Relaxed structures: F-43m ZnS(110) on I-4 ZnAl2Se4(100)

3 cells of ZnS(110) on 1 of ZnAl2Se4(100), with [001] along [010]; the film is strained by +3.2% and −4.8% in the plane and −0.2% along its normal. The learned potential PET-MAD placed the film on the substrate, for up to three pairs of terminations. DFT then relaxed up to 6 Å on each side of the interface, with the rest of the substrate held and the rest of the film rigid, and the same atoms of each slab alone.

The interface (14 Al, 30 S, 28 Se and 37 Zn atoms), relaxed in r2SCAN+rVV10:
109
Lattice="5.5429 0 0 0 10.8518 0 0 0 51.84" pbc="T T F"
Se 1.463 1.282 6.796
Se 4.113 4.137 6.907
Al 2.74 2.65 8.139
Zn 0.349 0.457 8.628
Al 5.171 4.981 8.728
Se 4.135 6.881 9.684
Se 1.454 9.416 9.738
Se 4.095 1.47 9.834
Se 1.417 3.954 9.802
Zn 2.758 5.45 11.185
Al 0.011 8.152 11.166
Al 2.786 10.835 11.153
Se 1.373 1.414 12.483
Se 4.231 3.991 12.535
Se 1.403 6.86 12.626
Se 4.083 9.417 12.57
Zn 0 0 13.938
Al 2.771 2.713 13.938
Al 0 5.426 13.938
Se 4.14 6.86 15.25
Se 1.312 3.991 15.341
Se 1.46 9.417 15.306
Se 4.175 1.435 15.398
Al 2.771 0 16.709
Zn 2.771 5.426 16.709
Al 0 8.139 16.709
Se 1.368 1.435 18.021
Se 4.231 3.991 18.078
Se 4.083 9.417 18.113
Se 1.403 6.86 18.169
Zn 0 0 19.481
Al 2.771 2.713 19.481
Al 0 5.426 19.481
Se 4.125 6.82 20.8
Se 1.463 9.353 20.759
Se 4.147 1.411 20.94
Se 1.372 4.056 20.9
Al 0.03 8.089 22.196
Al 2.708 10.79 22.192
Zn 2.829 5.453 22.4
Se 1.232 1.536 23.263
Se 4.09 9.336 23.555
Se 4.448 4.1 23.727
Se 1.395 6.954 23.824
Zn 5.234 0.33 24.701
Al 2.767 2.684 24.801
Al 0.195 5.473 25.321
Se 3.189 0.673 25.911
Se 1.953 4.269 26.282
S 5.055 6.217 27.487
S 5.441 9.853 27.777
S 5.25 2.636 27.954
Zn 3.774 4.311 28.039
Zn 4.012 0.793 28.174
Zn 4.074 8.177 28.159
Zn 0.971 6.197 29.555
S 2.44 8.001 29.701
S 2.44 0.801 29.841
Zn 0.998 2.622 29.791
Zn 1.03 9.857 29.754
S 2.409 4.451 29.851
S 5.248 6.245 31.555
Zn 3.801 0.795 31.691
S 5.204 2.616 31.7
Zn 3.807 4.443 31.692
Zn 3.765 8.013 31.654
S 5.213 9.817 31.651
S 2.436 0.798 33.551
Zn 1.006 2.607 33.551
S 2.436 4.415 33.551
Zn 1.006 6.224 33.551
S 2.436 8.033 33.551
Zn 1.006 9.841 33.551
Zn 3.778 0.798 35.446
S 5.208 2.607 35.446
Zn 3.778 4.415 35.446
S 5.208 6.224 35.446
Zn 3.778 8.032 35.446
S 5.208 9.841 35.446
S 2.436 0.798 37.341
Zn 1.006 2.607 37.341
S 2.436 4.415 37.341
Zn 1.006 6.224 37.341
S 2.436 8.033 37.341
Zn 1.006 9.841 37.341
Zn 3.778 0.798 39.236
S 5.208 2.607 39.236
Zn 3.778 4.415 39.236
S 5.208 6.224 39.236
Zn 3.778 8.032 39.236
S 5.208 9.841 39.236
S 2.453 0.804 41.15
Zn 1.015 2.612 41.099
S 2.453 4.421 41.15
Zn 1.015 6.23 41.099
S 2.453 8.038 41.15
Zn 1.015 9.847 41.099
S 5.199 2.617 42.993
S 5.199 6.234 42.993
S 5.199 9.851 42.993
Zn 3.761 0.808 43.118
Zn 3.761 4.425 43.118
Zn 3.761 8.043 43.118
Zn 1.38 2.619 44.446
Zn 1.38 6.236 44.446
Zn 1.38 9.853 44.446
S 2.521 0.809 45.05
S 2.521 4.426 45.05
S 2.521 8.044 45.05

The strained slab of F-43m ZnS(110) alone (30 S and 30 Zn atoms), relaxed in r2SCAN+rVV10:
60
Lattice="5.5429 0 0 0 10.8518 0 0 0 30.72" pbc="T T F"
S 5.298 2.608 6.702
S 5.298 6.225 6.702
S 5.298 9.842 6.702
Zn 4.16 0.8 7.307
Zn 4.159 4.417 7.307
Zn 4.16 8.034 7.307
Zn 0.995 2.606 8.636
Zn 0.995 6.223 8.636
Zn 0.996 9.84 8.636
S 2.433 0.797 8.762
S 2.433 4.414 8.762
S 2.433 8.031 8.762
S 5.231 2.602 10.605
S 5.231 6.219 10.605
S 5.231 9.836 10.605
Zn 3.793 0.793 10.654
Zn 3.793 4.41 10.654
Zn 3.793 8.028 10.654
S 2.437 0.787 12.519
Zn 1.007 2.595 12.519
S 2.437 4.404 12.519
Zn 1.007 6.213 12.519
S 2.437 8.021 12.519
Zn 1.007 9.83 12.519
Zn 3.779 0.787 14.414
S 5.209 2.596 14.414
Zn 3.779 4.404 14.414
S 5.209 6.213 14.414
Zn 3.779 8.021 14.414
S 5.209 9.83 14.414
S 2.437 0.787 16.309
Zn 1.007 2.595 16.309
S 2.437 4.404 16.309
Zn 1.007 6.213 16.309
S 2.437 8.021 16.309
Zn 1.007 9.83 16.309
Zn 3.779 0.787 18.204
S 5.209 2.596 18.204
Zn 3.779 4.404 18.204
S 5.209 6.213 18.204
Zn 3.779 8.021 18.204
S 5.209 9.83 18.204
S 2.454 0.793 20.118
Zn 1.016 2.601 20.067
S 2.454 4.41 20.118
Zn 1.016 6.219 20.067
S 2.454 8.027 20.118
Zn 1.016 9.836 20.067
S 5.2 2.606 21.961
S 5.2 6.223 21.961
S 5.2 9.84 21.961
Zn 3.762 0.797 22.086
Zn 3.762 4.414 22.086
Zn 3.762 8.031 22.086
Zn 1.381 2.608 23.414
Zn 1.381 6.225 23.414
Zn 1.381 9.842 23.414
S 2.522 0.798 24.018
S 2.522 4.415 24.018
S 2.522 8.033 24.018
